Relaxed structures from a DFT study of an O vacancy near the interface of amorphous Al2O3 on amorphous InGaZn4O7

They can include metastable forms and reference structures, such as a clean host or a free molecule. Learned potentials proposed many of the starting structures, and made any amorphous part.

A periodic cell (Al52Ga11In11O154Zn44, charge +2), relaxed in r2SCAN:
272
Lattice="11 0 0 0 11 0 0 0 25.5228" pbc="T T T"
Al 3.643 1.357 0.033
Zn 3.561 4.377 0.054
Zn 0.568 1.329 0.195
O 5.517 3.894 0.186
O 8.583 7.76 0.181
Al 10.697 4.568 0.346
Zn 2.264 6.976 0.392
Zn 10.533 7.899 0.443
Zn 5.11 8.647 0.392
Ga 6.664 0.502 0.525
O 7.026 9.733 0.587
In 7.586 5.826 0.682
O 3.229 8.853 0.793
Zn 8.63 2.312 1.416
O 2.995 5.59 1.438
O 6.029 7.203 1.435
O 3.951 1.879 1.696
O 10.43 1.55 1.819
O 6.888 1.363 2.133
O 7.763 3.982 2.058
O 10.852 4.454 2.141
O 0.889 7.595 2.088
In 7.754 8.456 2.129
In 5.716 3.186 2.267
Zn 4.477 6.507 2.36
Zn 1.353 5.68 2.564
O 8.705 6.598 2.577
Zn 2.373 8.9 2.61
Zn 10.687 10.888 2.772
Ga 3.056 0.948 3.033
O 9.544 9.347 2.981
O 1.663 10.68 3.02
Zn 0.326 2.757 3.166
O 4.869 4.863 3.304
Zn 10.479 7.649 3.492
In 8.94 4.796 3.631
O 3.81 7.906 3.586
O 6.963 9.588 3.667
O 2.151 2.406 3.811
O 4.395 10.973 3.82
Zn 6.313 0.611 3.854
O 5.481 2.497 4.378
O 1.947 5.44 4.436
Zn 5.265 8.95 4.422
In 3.437 3.82 4.617
Ga 8.654 10.001 4.629
O 10.187 3.345 4.708
O 10.287 0.161 4.795
Zn 5.735 5.729 4.811
O 0.938 8.392 4.813
O 9.944 6.31 5.031
Zn 2.607 7.284 5
Zn 1.072 10.35 5.081
O 7.553 4.978 5.262
O 7.675 0.434 5.375
O 6.351 7.366 5.528
Zn 4.286 0.502 5.7
In 0.368 4.808 5.72
Zn 9.413 1.546 5.93
Ga 8.122 6.832 5.877
O 8.903 8.637 5.866
O 4.625 4.641 6.071
O 2.425 0.218 6.176
In 6.441 3.218 6.168
O 5.08 9.748 6.197
In 10.787 7.985 6.54
O 1.77 3.539 6.677
O 3.274 7.735 6.744
Zn 6.644 10.775 6.909
O 5.384 1.448 7.044
Zn 1.452 1.606 6.98
O 8.185 2.453 7.173
Zn 5.337 8.108 7.183
O 0.542 6.167 7.392
Zn 2.79 9.575 7.399
O 0.77 9.461 7.547
O 10.678 1.424 7.656
O 8.608 6.761 7.71
Zn 4.63 5.072 7.941
Zn 2.388 6.712 8.053
O 6.192 4.005 8.215
O 6.768 9.594 8.436
Zn 4.189 1.229 8.549
Ga 1.899 3.789 8.523
O 5.508 6.732 8.51
Zn 9.669 2.823 8.56
Zn 0.027 10.79 8.708
Zn 6.958 2.318 8.779
Zn 7.221 5.598 8.803
Zn 10.114 5.662 8.768
O 2.474 2.075 8.926
O 3.809 10.339 8.91
O 3.05 5.105 9.087
In 8.341 8.411 9.1
O 8.711 4.433 9.347
O 0.322 4.042 9.406
O 2.297 7.829 9.594
O 9.475 10.062 9.727
O 5.625 1.433 9.931
O 10.188 7.172 10.041
Zn 5.634 10.216 9.989
O 8.544 2.024 10.139
O 7.442 7.049 10.431
Zn 5.471 7.261 10.356
O 1.058 10.876 10.425
Ga 0.895 7.285 10.539
In 2.804 9.609 10.64
Ga 8.477 0.295 10.737
In 2.084 1.677 10.995
Ga 8.38 3.709 11.077
Zn 3.436 5.13 11.109
O 4.687 8.819 11.181
O 7.023 10.438 11.338
Ga 5.332 2.499 11.383
O 6.579 3.872 11.434
Zn 0.316 4.415 11.362
O 3.627 3.222 11.467
Zn 10.671 9.812 11.541
O 3.424 0.296 11.83
O 1.586 5.912 11.788
Zn 8.861 6.904 11.766
O 9.536 4.98 11.866
O 4.856 6.139 11.954
O 1.109 8.504 11.957
O 0.583 2.638 12.102
O 9.579 0.272 12.23
O 9.262 8.639 12.621
Zn 6.377 5.3 12.782
Zn 4.763 7.904 12.924
Ga 10.118 1.807 12.989
Zn 7.604 9.669 12.977
O 8.549 2.808 13.058
Al 1.562 7.186 13.104
O 5.585 1.663 13.181
Al 4.024 0.626 13.41
O 7.926 6.184 13.658
O 3.035 7.762 13.786
Zn 9.408 4.931 13.856
O 3.054 1.941 14.038
O 6.279 8.447 14.06
Ga 7.136 2.37 14.164
Zn 1.343 2.745 14.192
Zn 10.27 8.715 14.239
Zn 4.439 3.163 14.26
O 0.336 7.061 14.33
O 6.161 4.061 14.392
O 0.016 1.338 14.46
O 10.942 4.103 14.491
O 4.147 10.185 14.454
O 7.187 10.766 14.609
O 1.172 9.756 14.749
Al 7.442 7.362 14.93
Al 2.785 9.055 14.959
Al 5.751 9.893 15.282
Al 0.347 0.08 15.568
O 8.877 8.094 15.686
O 7.894 1.942 15.825
O 9.72 10.437 15.933
Al 8.13 0.212 16.018
O 4.172 5.584 16
Al 5.885 4.84 16.086
Al 0.373 6.753 16.067
O 1.719 3.082 16.248
Al 0.146 4.202 16.246
O 6.597 6.49 16.162
O 4.609 3.205 16.261
O 1.551 5.51 16.358
Al 3.019 4.285 16.521
O 10.012 5.729 16.509
O 3.03 8.327 16.54
O 5.388 0.241 16.603
O 6.267 8.95 16.693
O 7.442 4.287 16.932
Al 9.679 8.986 17
O 0.886 0.509 17.105
O 0.305 8.242 17.052
O 10.039 3.25 17.226
Al 4.929 1.791 17.285
Al 8.098 2.705 17.483
Al 3.522 6.485 17.487
Al 1.656 1.926 17.608
Al 8.663 5.4 17.587
O 7.779 10.929 17.738
Al 6.409 7.503 17.779
Al 1.882 8.671 17.888
O 3.334 1.516 18.015
Al 6.115 10.259 18.015
O 3.242 4.703 18.184
O 6.299 2.426 18.253
O 5.043 6.573 18.433
O 7.813 6.665 18.495
O 2.415 7.201 18.646
O 9.529 9.446 18.69
O 8.976 1.897 18.885
O 2.287 10.047 18.862
O 1.174 2.945 18.96
Al 10.299 3.158 19.084
O 9.152 4.601 19.149
O 5.985 8.833 19.095
Al 9.013 0.16 19.223
O 5.178 0.207 19.348
Al 3.402 0.332 19.328
Al 2.568 4.156 19.712
Al 5.828 3.126 19.784
O 6.48 4.745 20.066
O 1.12 5.322 20.076
Al 5.188 5.947 20.094
O 0.756 8.432 20.122
Al 10.027 8.523 20.088
O 4.034 3.064 20.201
Al 8.163 5.675 20.178
O 10.726 0.273 20.28
Al 2.019 6.969 20.361
O 9.327 7.026 20.473
Al 1.219 10.157 20.463
Al 5.064 8.646 20.599
O 7.841 10.864 20.555
O 3.585 5.574 20.686
O 2.497 0.41 20.834
Al 6.194 0.358 20.919
O 10.532 3.063 20.929
O 3.332 8.334 20.989
O 6.046 2.095 21.201
O 5.877 7.16 21.197
Al 0.518 4.426 21.442
Al 10.775 1.469 21.668
O 9.563 9.204 21.664
O 5.334 9.996 21.662
Al 4.41 2.598 21.913
O 2.148 3.819 21.992
O 8.373 5.575 22.04
O 1.835 6.663 22.159
Al 9.045 7.315 22.213
Al 8.47 10.512 22.242
O 0.992 10.058 22.388
O 9.276 1.161 22.543
Al 3.296 5.341 22.54
Al 2.389 0.321 22.62
O 4.03 1.126 22.791
O 4.733 4.087 22.847
Al 2.989 8.075 22.771
O 1.109 1.631 22.919
O 6.879 0.323 22.98
O 10.764 4.842 22.989
O 7.648 7.961 23.014
Al 5.995 7.225 23.106
O 4.229 6.831 23.177
O 10.451 7.505 23.301
O 7.556 3.393 23.415
Al 8.94 4.608 23.366
Al 10.649 9.318 23.407
Al 5.101 10.55 23.405
O 3.29 9.84 23.503
Al 7.924 1.677 23.559
Al 0.829 6.364 23.684
Al 1.661 3.266 23.754
O 8.998 9.964 23.913
Al 6.055 4.231 24.038
O 2.281 5.08 24.086
O 5.773 8.873 24.106
O 6.565 5.89 24.227
O 1.956 7.865 24.251
Al 7.73 8.902 24.567
O 3.053 2.736 24.722
Al 2.143 9.572 25.026
O 5.075 0.413 25.096
O 0.418 3.156 25.097
O 9.081 4.73 25.148
O 0.321 9.544 25.119
O 8.027 1.479 25.282
O 0.358 6.139 25.446
O 2.196 0.332 25.48

A periodic cell (Al52Ga11In11O154Zn44), relaxed in r2SCAN:
272
Lattice="11 0 0 0 11 0 0 0 25.5228" pbc="T T T"
Al 3.606 1.363 0.054
Zn 3.556 4.393 0.073
Zn 0.536 1.328 0.245
O 5.5 3.882 0.157
O 8.552 7.756 0.175
Al 10.671 4.57 0.368
Zn 2.21 7.003 0.442
Zn 5.071 8.644 0.423
Ga 6.619 0.5 0.529
Zn 10.494 7.898 0.486
O 6.984 9.731 0.606
In 7.541 5.795 0.693
O 3.191 8.867 0.805
Zn 8.602 2.295 1.449
O 2.98 5.599 1.445
O 5.99 7.197 1.426
O 3.933 1.881 1.706
O 10.397 1.536 1.834
O 6.85 1.365 2.129
O 7.722 3.96 2.063
O 10.844 4.455 2.147
O 0.878 7.594 2.075
In 7.737 8.427 2.147
In 5.671 3.179 2.294
Zn 4.462 6.495 2.398
O 8.65 6.553 2.523
Zn 1.347 5.668 2.607
Zn 2.369 8.891 2.672
Zn 10.719 10.878 2.803
O 9.549 9.328 2.965
O 1.675 10.677 3.02
Ga 3.054 0.946 3.07
Zn 0.324 2.756 3.181
O 4.873 4.854 3.339
Zn 10.52 7.674 3.537
In 8.93 4.795 3.632
O 3.809 7.894 3.621
O 6.972 9.566 3.682
Zn 6.35 0.568 3.828
O 2.145 2.411 3.826
O 4.431 10.939 3.763
Zn 5.231 8.998 4.44
O 5.399 2.447 4.453
O 1.938 5.463 4.462
Ga 8.685 10.007 4.624
O 10.175 3.34 4.709
In 3.412 3.845 4.702
O 10.319 0.15 4.791
Zn 5.75 5.785 4.825
O 0.986 8.397 4.807
O 9.936 6.345 5.002
Zn 2.634 7.266 5.083
Zn 1.103 10.353 5.184
O 7.695 0.446 5.339
O 7.561 5.012 5.272
Zn 4.415 0.69 5.618
O 6.391 7.416 5.554
Zn 9.441 1.618 5.836
In 0.345 4.838 5.771
Ga 8.17 6.879 5.893
O 8.948 8.682 5.885
O 2.556 0.336 6.093
O 4.682 4.691 6.093
In 6.47 3.279 6.17
O 5.035 9.817 6.218
In 10.834 8.039 6.573
O 1.898 3.618 6.651
Zn 1.508 1.715 6.789
O 3.345 7.731 6.81
Zn 6.683 10.785 6.894
O 5.498 1.472 7.112
O 8.218 2.469 7.127
Zn 5.415 8.146 7.203
Zn 3.018 9.672 7.268
O 0.602 6.245 7.426
O 0.931 9.579 7.386
O 10.768 1.522 7.53
O 8.692 6.826 7.731
Zn 4.681 5.124 7.961
Zn 2.383 6.849 8.187
O 6.234 4.017 8.256
Zn 9.723 2.897 8.431
O 6.808 9.59 8.411
Zn 4.231 1.212 8.547
Ga 1.978 3.833 8.51
O 5.596 6.765 8.54
Zn 0.138 10.888 8.535
Zn 6.956 2.258 8.693
Zn 7.289 5.639 8.736
Zn 10.253 5.761 8.852
O 3.899 10.326 8.921
O 2.653 2.198 9.014
O 3.11 5.152 9.114
In 8.392 8.45 9.131
O 8.802 4.495 9.23
O 0.398 4.037 9.405
O 9.586 10.13 9.624
O 2.364 7.756 9.846
O 5.703 1.36 9.958
Zn 5.718 10.205 10.005
O 8.598 2.035 10.059
O 1.198 0.01 10.218
O 10.358 7.14 10.259
Zn 5.567 7.302 10.383
O 7.54 7.062 10.468
In 2.874 9.643 10.645
Ga 8.542 0.319 10.679
Ga 8.4 3.742 10.885
In 2.148 1.735 11.006
Zn 3.508 5.154 11.049
Ga 1.029 7.283 10.957
O 4.771 8.861 11.227
Zn 0.349 4.38 11.342
Zn 10.85 10.025 11.252
O 7.21 10.289 11.293
Ga 5.446 2.416 11.403
O 6.651 3.828 11.421
O 3.786 3.267 11.688
O 9.538 4.874 11.82
Zn 8.959 6.895 11.806
O 3.395 0.319 11.909
O 4.908 6.145 11.937
O 1.667 5.785 11.984
O 1.127 8.804 12.006
O 9.658 0.247 12.182
O 0.633 2.627 12.168
Zn 6.399 5.271 12.745
Zn 4.795 7.897 12.932
Ga 10.13 1.787 13.024
O 9.308 8.437 12.971
Zn 7.809 9.66 13.008
O 5.616 1.556 13.149
O 8.514 2.704 13.175
Al 4.04 0.601 13.497
Zn 4.156 3.454 13.73
Zn 9.181 4.628 13.736
Al 2.04 6.149 13.736
O 7.931 6.077 13.676
Zn 0.063 8.638 13.656
O 3.076 7.576 13.815
O 6.348 8.368 14.095
Ga 6.998 2.356 14.185
Zn 1.431 2.792 14.167
O 3.138 1.853 14.269
O 6.056 4.041 14.335
O 2.641 4.614 14.392
O 4.187 10.049 14.429
O 0.077 1.319 14.47
O 10.753 4.019 14.489
O 0.597 6.829 14.535
O 7.208 10.697 14.612
O 1.252 9.715 14.822
Al 7.542 7.298 14.911
Al 2.831 8.912 14.929
Al 5.797 9.786 15.252
Al 0.327 0.036 15.566
O 7.72 1.915 15.864
O 9.04 7.818 15.888
Al 8.082 0.217 16.024
Al 5.881 4.808 16.047
O 4.263 5.71 16.049
Al 10.651 6.986 15.961
O 9.669 10.443 15.97
Al 10.839 3.903 16.195
Al 3.137 4.267 16.193
O 6.709 6.439 16.182
O 1.544 3.282 16.314
O 4.645 3.262 16.285
O 5.349 0.176 16.596
O 3.045 8.253 16.555
O 10.187 5.514 16.747
O 6.377 8.919 16.708
O 7.414 4.233 16.98
O 0.842 0.573 17.081
O 0.236 8.251 17.095
Al 9.646 9.072 17.064
Al 4.881 1.779 17.195
O 9.841 3.004 17.267
Al 3.575 6.52 17.503
Al 1.615 1.993 17.567
Al 7.962 2.603 17.552
Al 8.623 5.327 17.656
Al 6.432 7.446 17.783
O 7.743 10.962 17.766
O 2.892 4.835 17.881
Al 1.844 8.623 17.852
O 3.284 1.522 17.956
Al 6.08 10.237 18.016
O 6.213 2.364 18.267
O 5.069 6.496 18.467
O 7.812 6.614 18.551
O 2.423 7.21 18.666
O 9.447 9.448 18.754
O 2.2 10.031 18.814
O 1.093 2.954 18.946
O 8.81 1.903 19.069
Al 10.207 3.076 19.147
O 5.927 8.793 19.076
O 9.153 4.563 19.202
O 5.091 0.144 19.347
Al 8.925 0.157 19.295
Al 3.325 0.314 19.263
Al 2.475 4.227 19.493
Al 5.747 3.125 19.767
O 3.938 3.168 20.061
O 6.467 4.715 20.103
O 1.106 5.308 20.099
Al 5.191 5.936 20.145
O 0.715 8.417 20.143
Al 9.988 8.509 20.125
Al 8.16 5.64 20.226
O 10.663 0.267 20.279
Al 2.014 6.974 20.377
Al 1.164 10.152 20.441
O 9.299 7.011 20.509
O 3.544 5.607 20.635
Al 5.023 8.65 20.602
O 7.729 10.827 20.588
O 2.438 0.41 20.792
Al 6.085 0.372 20.933
O 10.534 3.021 20.966
O 3.29 8.348 20.999
O 5.856 2.096 21.176
O 5.854 7.173 21.217
Al 0.567 4.355 21.455
Al 10.731 1.424 21.708
O 9.511 9.208 21.682
O 5.273 9.989 21.683
Al 4.176 2.671 21.849
O 2.209 3.743 22.036
O 8.36 5.561 22.075
O 1.818 6.65 22.165
Al 9.01 7.302 22.246
Al 8.381 10.488 22.265
O 0.929 10.078 22.369
O 9.211 1.135 22.541
Al 3.274 5.351 22.541
Al 2.335 0.321 22.604
O 3.935 1.161 22.759
O 4.704 4.117 22.794
Al 2.957 8.083 22.786
O 1.06 1.625 22.939
O 6.808 0.339 22.987
O 10.78 4.806 22.979
O 7.611 7.971 23.025
Al 5.96 7.237 23.129
O 4.197 6.841 23.168
O 10.433 7.502 23.294
O 7.534 3.384 23.394
Al 8.947 4.572 23.375
Al 10.601 9.321 23.416
Al 5.043 10.561 23.417
O 3.237 9.851 23.499
Al 7.875 1.669 23.574
Al 0.814 6.361 23.698
Al 1.638 3.265 23.8
O 8.944 9.965 23.927
Al 6.02 4.225 24.004
O 2.258 5.084 24.087
O 5.728 8.878 24.12
O 6.523 5.886 24.215
O 1.931 7.865 24.26
Al 7.687 8.899 24.597
O 3.037 2.749 24.744
Al 2.104 9.579 25.045
O 5.029 0.421 25.087
O 0.393 3.156 25.12
O 9.062 4.718 25.143
O 0.283 9.541 25.11
O 7.987 1.475 25.29
O 0.322 6.14 25.442
O 2.16 0.341 25.477

A periodic cell (Al52Ga11In11O154Zn44, charge +2), relaxed in r2SCAN:
272
Lattice="11 0 0 0 11 0 0 0 25.5228" pbc="T T T"
O 2.18 0.33 0.034
Al 3.62 1.363 0.07
Zn 3.572 4.398 0.06
Zn 0.548 1.324 0.222
O 5.523 3.897 0.175
O 8.561 7.758 0.189
Al 10.687 4.576 0.373
Zn 2.253 6.979 0.399
Zn 10.517 7.908 0.442
Zn 5.091 8.653 0.409
Ga 6.643 0.509 0.524
O 6.996 9.738 0.608
In 7.56 5.818 0.673
O 3.211 8.85 0.808
Zn 8.623 2.315 1.428
O 6.021 7.202 1.442
O 2.995 5.6 1.453
O 3.952 1.893 1.726
O 10.42 1.561 1.851
O 6.874 1.376 2.132
O 7.76 3.988 2.078
O 0.88 7.606 2.089
In 7.749 8.45 2.14
O 10.851 4.471 2.165
In 5.706 3.195 2.272
Zn 4.471 6.517 2.379
Zn 1.354 5.701 2.583
O 8.713 6.607 2.585
Zn 2.367 8.895 2.64
Zn 10.715 10.896 2.798
O 9.544 9.364 2.975
Ga 3.057 0.952 3.061
O 1.675 10.68 3.058
Zn 0.338 2.773 3.179
O 4.896 4.875 3.322
Zn 10.484 7.671 3.508
In 8.954 4.816 3.642
O 3.809 7.904 3.62
O 6.961 9.575 3.682
Zn 6.333 0.593 3.832
O 2.158 2.418 3.842
O 4.417 10.966 3.807
O 5.441 2.486 4.418
O 1.96 5.456 4.447
Zn 5.244 8.983 4.439
In 3.451 3.848 4.636
Ga 8.669 10.012 4.62
O 10.209 3.367 4.73
O 10.31 0.164 4.806
Zn 5.756 5.778 4.821
O 0.959 8.383 4.82
O 9.96 6.324 5.051
Zn 2.628 7.284 5.063
Zn 1.089 10.338 5.151
O 7.571 5.014 5.277
O 7.679 0.441 5.352
O 6.382 7.399 5.572
Zn 4.359 0.609 5.665
In 0.387 4.843 5.746
Zn 9.433 1.584 5.881
Ga 8.157 6.871 5.91
O 8.94 8.661 5.851
O 2.497 0.287 6.146
O 4.656 4.68 6.077
In 6.459 3.264 6.162
O 5.029 9.782 6.22
In 10.805 7.997 6.567
O 1.833 3.592 6.677
O 3.311 7.71 6.809
Zn 1.49 1.681 6.863
Zn 6.658 10.777 6.892
O 5.447 1.466 7.086
O 8.207 2.466 7.127
Zn 5.389 8.141 7.218
Zn 2.934 9.622 7.327
O 0.589 6.199 7.419
O 0.873 9.503 7.456
O 10.74 1.492 7.578
O 8.711 6.857 7.745
Zn 4.677 5.125 7.944
O 6.233 4.025 8.219
Zn 2.364 6.817 8.186
O 6.781 9.591 8.41
Zn 9.704 2.865 8.478
Ga 1.959 3.814 8.528
O 5.593 6.755 8.537
Zn 4.216 1.194 8.559
Zn 0.122 10.849 8.592
Zn 6.947 2.285 8.709
Zn 7.288 5.634 8.767
Zn 10.237 5.746 8.873
O 3.861 10.314 8.924
O 2.606 2.159 9.001
O 3.11 5.123 9.101
O 8.79 4.475 9.246
In 8.353 8.466 9.164
O 0.382 4.035 9.412
O 9.559 10.115 9.635
O 2.382 7.727 9.832
O 5.69 1.367 9.943
Zn 5.694 10.208 10.021
O 8.561 2.033 10.056
O 10.38 7.135 10.238
O 1.154 10.977 10.274
Zn 5.549 7.294 10.383
O 7.534 7.042 10.455
Ga 8.531 0.322 10.694
In 2.851 9.623 10.667
Ga 8.395 3.725 10.932
In 2.135 1.7 11.021
Ga 1.043 7.275 10.95
Zn 3.511 5.143 11.053
O 4.762 8.852 11.219
Zn 10.776 9.956 11.336
O 7.213 10.253 11.273
Ga 5.433 2.424 11.396
O 6.623 3.853 11.381
Zn 0.349 4.386 11.358
O 3.766 3.255 11.663
O 9.541 4.894 11.813
Zn 8.972 6.903 11.793
O 3.438 0.316 11.874
O 4.905 6.147 11.929
O 1.679 5.774 11.967
O 1.177 8.786 12
O 9.649 0.307 12.171
O 0.646 2.638 12.152
Zn 6.403 5.285 12.743
O 9.421 8.549 12.773
Zn 4.8 7.905 12.938
Ga 10.136 1.828 13.039
Zn 7.824 9.651 13.01
O 5.631 1.567 13.126
O 8.504 2.741 13.104
Al 4.064 0.586 13.477
O 7.953 6.136 13.643
Zn 9.186 4.677 13.742
Al 2.054 6.138 13.729
Zn 0.11 8.614 13.665
Zn 4.172 3.438 13.75
O 3.086 7.565 13.817
O 6.373 8.376 14.072
O 3.15 1.833 14.235
Ga 7.016 2.368 14.166
Zn 1.45 2.772 14.179
O 6.074 4.054 14.315
O 0.11 1.289 14.436
O 2.641 4.595 14.375
O 4.209 10.035 14.407
O 10.712 3.949 14.47
O 0.585 6.798 14.506
O 7.225 10.702 14.59
O 1.273 9.698 14.821
Al 7.524 7.301 14.934
Al 2.854 8.903 14.938
Al 5.817 9.797 15.25
Al 0.342 0.023 15.558
O 7.746 1.922 15.829
O 9.057 7.82 15.839
O 9.681 10.431 15.947
Al 8.104 0.222 16.004
Al 5.881 4.796 16.049
O 4.26 5.696 16.041
Al 10.658 6.972 15.952
O 4.647 3.244 16.246
Al 10.827 3.878 16.184
Al 3.137 4.258 16.193
O 6.695 6.428 16.177
O 1.541 3.275 16.299
O 5.362 0.167 16.578
O 3.06 8.245 16.558
O 10.182 5.495 16.715
O 6.427 8.916 16.69
O 7.42 4.223 16.971
O 0.845 0.571 17.07
O 0.242 8.235 17.082
Al 9.655 9.066 17.051
Al 4.885 1.771 17.182
O 9.84 2.988 17.268
Al 7.966 2.587 17.549
Al 3.585 6.508 17.505
Al 1.616 1.989 17.565
Al 8.634 5.309 17.657
O 7.758 10.991 17.748
Al 6.442 7.444 17.787
O 3.289 1.521 17.943
O 2.906 4.818 17.88
Al 1.849 8.611 17.856
Al 6.103 10.239 18.004
O 6.211 2.366 18.25
O 5.08 6.488 18.464
O 7.831 6.612 18.533
O 2.43 7.197 18.665
O 9.45 9.45 18.74
O 2.21 10.028 18.805
O 1.097 2.95 18.943
O 8.808 1.91 19.083
O 5.931 8.793 19.06
Al 10.213 3.072 19.155
O 9.172 4.566 19.202
O 5.104 0.145 19.328
Al 8.94 0.162 19.294
Al 3.336 0.312 19.251
Al 2.482 4.217 19.492
Al 5.758 3.125 19.76
O 3.948 3.167 20.065
O 6.481 4.715 20.103
O 1.12 5.301 20.105
Al 5.203 5.935 20.146
O 0.721 8.415 20.129
Al 9.992 8.513 20.116
Al 8.174 5.637 20.225
O 10.673 0.265 20.276
Al 2.022 6.969 20.376
Al 1.178 10.148 20.429
O 9.297 7.018 20.507
O 3.558 5.607 20.644
Al 5.03 8.655 20.594
O 7.74 10.821 20.584
O 2.451 0.413 20.783
Al 6.094 0.371 20.908
O 10.548 3.018 20.976
O 3.296 8.353 20.998
O 5.871 2.092 21.171
O 5.863 7.18 21.215
Al 0.58 4.353 21.461
Al 10.745 1.419 21.709
O 9.527 9.208 21.685
O 5.282 9.998 21.676
Al 4.197 2.669 21.849
O 2.219 3.744 22.055
O 8.379 5.559 22.08
O 1.827 6.651 22.169
Al 9.022 7.303 22.245
Al 8.39 10.488 22.262
O 0.95 10.073 22.36
O 9.226 1.131 22.543
Al 3.288 5.354 22.541
Al 2.353 0.321 22.588
O 3.949 1.165 22.766
O 4.716 4.114 22.809
Al 2.965 8.09 22.781
O 6.823 0.338 23.004
O 1.072 1.614 22.959
O 10.799 4.803 22.995
O 7.624 7.966 23.031
Al 5.968 7.242 23.122
O 4.206 6.849 23.175
O 10.438 7.503 23.311
O 7.551 3.386 23.41
Al 8.966 4.57 23.376
Al 10.613 9.327 23.4
Al 5.059 10.58 23.411
O 3.248 9.864 23.513
Al 7.892 1.669 23.571
Al 0.821 6.361 23.694
Al 1.65 3.262 23.804
O 8.958 9.964 23.93
Al 6.038 4.228 24.005
O 2.278 5.091 24.103
O 5.744 8.886 24.119
O 6.529 5.893 24.227
O 1.936 7.876 24.259
Al 7.697 8.903 24.589
O 3.039 2.745 24.767
Al 2.122 9.585 25.047
O 5.045 0.43 25.102
O 0.404 3.157 25.136
O 0.298 9.561 25.108
O 9.076 4.725 25.155
O 8.016 1.481 25.294
O 0.344 6.144 25.455
